Relaxed structures from a DFT study of Ir(CH2CHCH2)2 adsorbed on Al/Ir-terminated IrAl(110)

They can include metastable forms and reference structures, such as a clean host or a free molecule. Learned potentials proposed many of the starting structures, and made any amorphous part.

A slab (Al32C6H10Ir33), relaxed in rev-vdW-DF2 with the first 32 atoms held:
81
Lattice="10.4141 0 0 -3.4714 9.8185 0 0 0 25" pbc="T T F"
Ir 0.868 1.227 6
Al 3.471 1.227 6
Ir 6.075 1.227 6
Al 8.678 1.227 6
Al 0 3.682 6
Ir 2.603 3.682 6
Al 5.207 3.682 6
Ir 7.81 3.682 6
Ir -0.868 6.136 6
Al 1.736 6.136 6
Ir 4.339 6.136 6
Al 6.943 6.136 6
Al -1.736 8.591 6
Ir 0.868 8.591 6
Al 3.471 8.591 6
Ir 6.075 8.591 6
Al 0 0 8.126
Ir 2.603 0 8.126
Al 5.207 0 8.126
Ir 7.81 0 8.126
Ir -0.868 2.455 8.126
Al 1.736 2.455 8.126
Ir 4.339 2.455 8.126
Al 6.943 2.455 8.126
Al -1.736 4.909 8.126
Ir 0.868 4.909 8.126
Al 3.471 4.909 8.126
Ir 6.075 4.909 8.126
Ir -2.603 7.364 8.126
Al 0 7.364 8.126
Ir 2.603 7.364 8.126
Al 5.207 7.364 8.126
Ir 0.904 1.197 10.22
Al 8.696 1.229 10.241
Ir 6.051 1.262 10.221
Ir 2.634 3.662 10.213
Ir 7.797 3.689 10.198
Ir -0.898 6.153 10.207
Ir 4.312 6.152 10.216
Ir 0.844 8.614 10.215
Ir 6.102 8.567 10.203
Al 3.489 1.236 10.297
Al -0.01 3.675 10.254
Al 5.2 3.699 10.284
Al 1.715 6.145 10.272
Al 6.919 6.124 10.264
Al -1.737 8.58 10.307
Al 3.473 8.598 10.291
Ir 0.829 4.883 12.247
Ir 7.868 0.061 12.253
Ir 9.532 2.443 12.274
Ir 6.057 4.922 12.279
Ir 2.564 7.359 12.305
Ir 2.64 0.047 12.376
Al 5.355 0.053 12.439
Al 1.663 2.483 12.415
Ir 4.297 2.501 12.449
Al 3.436 4.941 12.438
Ir 7.736 7.348 12.367
Al 0.021 0.001 12.517
Al 6.956 2.488 12.475
Al 8.664 4.892 12.504
Al -0.091 7.261 12.517
Al 5.163 7.404 12.492
H -2.43 7.122 13.958
Ir 0.808 8.761 14.298
C 2.935 0.506 14.415
C 3.407 1.907 14.503
C 4.774 2.319 14.591
H 5.519 1.557 14.838
H 2.658 2.635 14.857
H 4.984 3.306 15.012
H 2.752 6.583 14.96
H 2.056 0.327 15.055
C 1.931 7.145 15.401
H 1.101 6.534 15.772
H 3.168 8.894 15.828
C 2.185 8.427 15.942
C 1.058 9.161 16.413
H 4.656 0.376 16.738
H 0.237 8.622 16.9

A slab (Al32C6H10Ir33), relaxed in rev-vdW-DF2 with the first 32 atoms held:
81
Lattice="10.4141 0 0 -3.4714 9.8185 0 0 0 25" pbc="T T F"
Ir 0.868 1.227 6
Al 3.471 1.227 6
Ir 6.075 1.227 6
Al 8.678 1.227 6
Al 0 3.682 6
Ir 2.603 3.682 6
Al 5.207 3.682 6
Ir 7.81 3.682 6
Ir -0.868 6.136 6
Al 1.736 6.136 6
Ir 4.339 6.136 6
Al 6.943 6.136 6
Al -1.736 8.591 6
Ir 0.868 8.591 6
Al 3.471 8.591 6
Ir 6.075 8.591 6
Al 0 0 8.126
Ir 2.603 0 8.126
Al 5.207 0 8.126
Ir 7.81 0 8.126
Ir -0.868 2.455 8.126
Al 1.736 2.455 8.126
Ir 4.339 2.455 8.126
Al 6.943 2.455 8.126
Al -1.736 4.909 8.126
Ir 0.868 4.909 8.126
Al 3.471 4.909 8.126
Ir 6.075 4.909 8.126
Ir -2.603 7.364 8.126
Al 0 7.364 8.126
Ir 2.603 7.364 8.126
Al 5.207 7.364 8.126
Ir 0.866 1.213 10.19
Ir 6.022 1.257 10.223
Ir 2.635 3.655 10.225
Ir 7.773 3.712 10.213
Ir -0.842 6.119 10.211
Ir 4.384 6.125 10.227
Ir 0.864 8.596 10.198
Al 3.474 8.604 10.24
Ir 6.084 8.585 10.196
Al 3.456 1.22 10.326
Al 8.665 1.213 10.253
Al 0.005 3.673 10.27
Al 5.197 3.695 10.309
Al 1.744 6.135 10.3
Al 6.967 6.148 10.298
Al -1.728 8.583 10.254
Ir 9.495 2.422 12.247
Ir 0.865 4.864 12.306
Ir -2.559 7.401 12.285
Ir 2.634 7.454 12.264
Ir -0.897 9.741 12.301
Ir 4.309 9.805 12.272
Al 1.605 2.305 12.425
Al 6.979 2.402 12.38
Al -1.692 4.924 12.439
Al 3.469 5.09 12.425
Al 5.171 0.029 12.484
Ir 4.348 2.553 12.475
Ir 6.115 4.896 12.457
Al 0.044 7.327 12.52
Al 5.243 7.407 12.48
Al 6.89 9.794 12.559
Ir 2.616 3.523 14.232
C 5.031 2.823 14.514
C 6.083 3.892 14.488
C 5.775 5.282 14.597
H 7.082 3.569 14.813
H 4.75 5.557 14.872
H 5.392 1.882 14.952
H 6.543 5.951 14.991
H 1.527 6.017 15.14
H 4.219 3.144 15.267
H 0.05 3.951 15.264
C 1.909 5.094 15.577
C 1.064 3.95 15.665
H 1.185 1.794 15.952
C 1.711 2.745 16.061
H 2.709 5.223 16.315
H 2.471 2.771 16.849

A slab (Al32C6H10Ir33), relaxed in rev-vdW-DF2 with the first 32 atoms held:
81
Lattice="10.4141 0 0 -3.4714 9.8185 0 0 0 25" pbc="T T F"
Ir 0.868 1.227 6
Al 3.471 1.227 6
Ir 6.075 1.227 6
Al 8.678 1.227 6
Al 0 3.682 6
Ir 2.603 3.682 6
Al 5.207 3.682 6
Ir 7.81 3.682 6
Ir -0.868 6.136 6
Al 1.736 6.136 6
Ir 4.339 6.136 6
Al 6.943 6.136 6
Al -1.736 8.591 6
Ir 0.868 8.591 6
Al 3.471 8.591 6
Ir 6.075 8.591 6
Al 0 0 8.126
Ir 2.603 0 8.126
Al 5.207 0 8.126
Ir 7.81 0 8.126
Ir -0.868 2.455 8.126
Al 1.736 2.455 8.126
Ir 4.339 2.455 8.126
Al 6.943 2.455 8.126
Al -1.736 4.909 8.126
Ir 0.868 4.909 8.126
Al 3.471 4.909 8.126
Ir 6.075 4.909 8.126
Ir -2.603 7.364 8.126
Al 0 7.364 8.126
Ir 2.603 7.364 8.126
Al 5.207 7.364 8.126
Al 3.478 1.236 10.231
Ir 6.104 1.204 10.219
Ir 0.849 1.253 10.204
Ir 2.595 3.688 10.195
Ir 7.848 3.663 10.2
Ir -0.88 6.145 10.207
Ir 4.337 6.136 10.204
Ir 0.874 8.585 10.19
Ir 6.045 8.607 10.238
Al 8.68 1.218 10.325
Al 0.007 3.7 10.292
Al 5.207 3.672 10.26
Al 1.73 6.136 10.254
Al 6.937 6.133 10.274
Al -1.744 8.591 10.289
Al 3.474 8.582 10.322
Ir 2.669 0.053 12.243
Ir 4.33 2.42 12.259
Ir 0.887 4.94 12.284
Ir 6.08 4.855 12.258
Ir 2.549 7.305 12.288
Ir 7.8 7.331 12.3
Ir 7.841 0.009 12.437
Al 0.155 0.067 12.437
Ir 9.526 2.464 12.408
Al 1.754 9.786 12.45
Al 6.91 2.444 12.453
Al 1.743 2.49 12.5
Al -1.729 4.91 12.468
Al 3.479 4.857 12.531
Al 5.132 7.239 12.492
Al -0.033 7.384 12.507
Ir 6 8.77 14.287
C 7.362 0.792 14.429
H 6.852 1.796 14.483
C 9.506 2.106 14.568
H 6.69 0.117 14.98
C 8.741 0.861 14.986
H 0.112 2.103 14.978
H 9.006 2.99 15.007
H 7.325 6.481 15.068
H -1.796 8.665 15.088
C 6.508 7.038 15.532
C -2.658 9.098 15.6
H 5.655 6.428 15.841
H 0.956 0.295 15.976
H 8.772 0.738 16.088
C 6.792 8.258 16.217
H 6.171 8.612 17.045

A slab (Al32C6H10Ir33), relaxed in rev-vdW-DF2 with the first 32 atoms held:
81
Lattice="10.4141 0 0 -3.4714 9.8185 0 0 0 25" pbc="T T F"
Ir 0.868 1.227 6
Al 3.471 1.227 6
Ir 6.075 1.227 6
Al 8.678 1.227 6
Al 0 3.682 6
Ir 2.603 3.682 6
Al 5.207 3.682 6
Ir 7.81 3.682 6
Ir -0.868 6.136 6
Al 1.736 6.136 6
Ir 4.339 6.136 6
Al 6.943 6.136 6
Al -1.736 8.591 6
Ir 0.868 8.591 6
Al 3.471 8.591 6
Ir 6.075 8.591 6
Al 0 0 8.126
Ir 2.603 0 8.126
Al 5.207 0 8.126
Ir 7.81 0 8.126
Ir -0.868 2.455 8.126
Al 1.736 2.455 8.126
Ir 4.339 2.455 8.126
Al 6.943 2.455 8.126
Al -1.736 4.909 8.126
Ir 0.868 4.909 8.126
Al 3.471 4.909 8.126
Ir 6.075 4.909 8.126
Ir -2.603 7.364 8.126
Al 0 7.364 8.126
Ir 2.603 7.364 8.126
Al 5.207 7.364 8.126
Ir 0.917 1.181 10.226
Al 8.696 1.235 10.24
Ir 6.055 1.264 10.225
Ir 2.645 3.655 10.211
Ir 7.808 3.685 10.199
Ir -0.871 6.135 10.201
Al 6.935 6.131 10.248
Ir 4.314 6.15 10.211
Ir 0.836 8.616 10.233
Ir 6.076 8.582 10.19
Al 3.491 1.227 10.296
Al -0.006 3.669 10.256
Al 5.213 3.7 10.297
Al 1.722 6.142 10.273
Al -1.744 8.554 10.301
Al 3.467 8.594 10.294
Ir 7.879 0.053 12.256
Ir -0.853 2.423 12.272
Ir 0.85 4.877 12.252
Ir 6.097 4.95 12.28
Ir 2.584 7.338 12.306
Ir 7.756 7.295 12.287
Al 5.384 0.048 12.433
Al 1.691 2.504 12.367
Al 3.475 4.928 12.421
Ir -0.806 9.781 12.387
Al 6.943 9.768 12.445
Ir 4.304 2.462 12.472
Al 6.985 2.5 12.471
Al 5.175 7.388 12.514
Al 8.684 4.859 12.57
Al -0.088 7.22 12.563
H 1.944 0.486 13.925
Ir 0.887 8.753 14.316
C 3.508 1.962 14.521
C 3.032 0.529 14.579
C 4.884 2.329 14.603
H 5.618 1.553 14.839
H 2.877 6.507 14.835
H 2.779 2.702 14.883
H 5.134 3.324 14.979
C 2.076 7.077 15.3
H 2.429 0.348 15.492
H 1.252 6.472 15.693
H 3.344 8.812 15.684
C 2.367 8.349 15.846
C 1.278 9.078 16.408
H 4.909 0.286 16.741
H 0.491 8.535 16.945

A slab (Al32C6H10Ir33), relaxed in rev-vdW-DF2 with the first 32 atoms held:
81
Lattice="10.4141 0 0 -3.4714 9.8185 0 0 0 25" pbc="T T F"
Ir 0.868 1.227 6
Al 3.471 1.227 6
Ir 6.075 1.227 6
Al 8.678 1.227 6
Al 0 3.682 6
Ir 2.603 3.682 6
Al 5.207 3.682 6
Ir 7.81 3.682 6
Ir -0.868 6.136 6
Al 1.736 6.136 6
Ir 4.339 6.136 6
Al 6.943 6.136 6
Al -1.736 8.591 6
Ir 0.868 8.591 6
Al 3.471 8.591 6
Ir 6.075 8.591 6
Al 0 0 8.126
Ir 2.603 0 8.126
Al 5.207 0 8.126
Ir 7.81 0 8.126
Ir -0.868 2.455 8.126
Al 1.736 2.455 8.126
Ir 4.339 2.455 8.126
Al 6.943 2.455 8.126
Al -1.736 4.909 8.126
Ir 0.868 4.909 8.126
Al 3.471 4.909 8.126
Ir 6.075 4.909 8.126
Ir -2.603 7.364 8.126
Al 0 7.364 8.126
Ir 2.603 7.364 8.126
Al 5.207 7.364 8.126
Ir 0.906 1.204 10.242
Ir 6.07 1.23 10.192
Ir 2.613 3.685 10.2
Ir 7.838 3.661 10.211
Ir -0.872 6.136 10.189
Al 1.744 6.146 10.25
Ir 4.347 6.131 10.192
Ir 0.826 8.617 10.229
Al 3.467 8.582 10.248
Ir 6.076 8.586 10.202
Al 3.461 1.228 10.333
Al 8.69 1.22 10.29
Al 0.008 3.673 10.287
Al 5.22 3.685 10.26
Al 6.939 6.117 10.252
Al -1.746 8.598 10.319
Ir -0.828 2.427 12.316
Ir 4.4 2.505 12.291
Ir 6.083 4.902 12.28
Ir 0.883 4.977 12.261
Ir 7.773 7.281 12.269
Ir 2.593 7.38 12.256
Ir 4.29 9.779 12.266
Al 5.206 0.025 12.419
Al 1.808 2.599 12.441
Al -0.018 7.359 12.424
Al 6.978 2.447 12.488
Al -1.718 4.876 12.492
Al 3.495 4.961 12.54
Al 5.171 7.329 12.543
Al 6.828 9.707 12.496
Ir -0.914 9.808 12.486
Ir 0.954 1.246 14.36
C -0.17 9.061 14.401
H 0.009 7.97 14.526
H 0.778 9.539 14.704
H 8.908 2.574 14.788
H 0.467 3.988 15.179
C -1.269 9.48 15.296
H 8.905 0.196 15.403
C -0.705 2.199 15.435
H -1.976 8.702 15.599
C 0.438 3.006 15.657
C 9.725 0.818 15.773
H 3.208 1.464 15.94
C 2.303 0.856 16.036
H 1.031 2.91 16.565
H 10.198 0.47 16.694
H 1.778 0.957 16.987
